Relaxed structures: Fm-3m PbS(110) on Fd-3m La2Zr2O7(110)

3 cells of PbS(110) on 1 of La2Zr2O7(110), with [1-1-2] along [1-10]; the film is strained by +4.7% and +4.7% in the plane and −3.8% along its normal. The learned potential PET-MAD placed the film on the substrate, for up to three pairs of terminations. DFT then relaxed up to 6 Å on each side of the interface, with the rest of the substrate held and the rest of the film rigid, and the same atoms of each slab alone.

The strained slab of Fm-3m PbS(110) alone (33 Pb and 33 S atoms), relaxed in r2SCAN+rVV10:
66
Lattice="7.6252 0 0 0 10.7837 0 0 0 33.6" pbc="T T F"
Pb 3.58 1.37 6.756
S 1.439 2.883 6.824
Pb 6.12 4.965 6.756
S 3.979 6.478 6.824
Pb 1.037 8.559 6.757
S 6.522 10.073 6.824
S 5.068 3.012 8.504
S 7.61 6.607 8.504
S 2.527 10.201 8.504
Pb 7.607 1.217 8.573
Pb 2.523 4.812 8.573
Pb 5.065 8.406 8.573
Pb 3.769 1.242 10.795
S 1.569 2.795 10.824
Pb 6.311 4.837 10.794
S 4.111 6.391 10.824
Pb 1.227 8.431 10.795
S 6.653 9.984 10.824
Pb 0.106 1.134 12.759
S 5.19 2.931 12.759
Pb 2.648 4.728 12.759
S 0.106 6.525 12.759
Pb 5.19 8.323 12.759
S 2.648 10.12 12.759
Pb 3.919 1.134 14.78
S 1.377 2.931 14.78
Pb 6.461 4.728 14.78
S 3.919 6.525 14.78
Pb 1.377 8.323 14.78
S 6.461 10.12 14.78
Pb 0.106 1.134 16.801
S 5.19 2.931 16.801
Pb 2.648 4.728 16.801
S 0.106 6.525 16.801
Pb 5.19 8.323 16.801
S 2.648 10.12 16.801
Pb 3.919 1.134 18.822
S 1.377 2.931 18.822
Pb 6.461 4.728 18.822
S 3.919 6.525 18.822
Pb 1.377 8.323 18.822
S 6.461 10.12 18.822
Pb 0.106 1.134 20.843
S 5.19 2.931 20.843
Pb 2.648 4.728 20.843
S 0.106 6.525 20.843
Pb 5.19 8.323 20.843
S 2.648 10.12 20.843
Pb 3.777 1.238 22.805
S 1.57 2.787 22.78
Pb 6.319 4.833 22.805
S 4.111 6.382 22.78
Pb 1.235 8.427 22.805
S 6.653 9.977 22.78
Pb 0.03 1.18 25.05
S 5.044 3.031 25.11
Pb 2.572 4.774 25.05
S 7.586 6.626 25.11
Pb 5.114 8.369 25.05
S 2.503 10.22 25.11
S 1.441 2.873 26.808
S 3.983 6.468 26.808
S 6.525 10.062 26.808
Pb 3.597 1.363 26.863
Pb 6.139 4.958 26.863
Pb 1.055 8.552 26.863
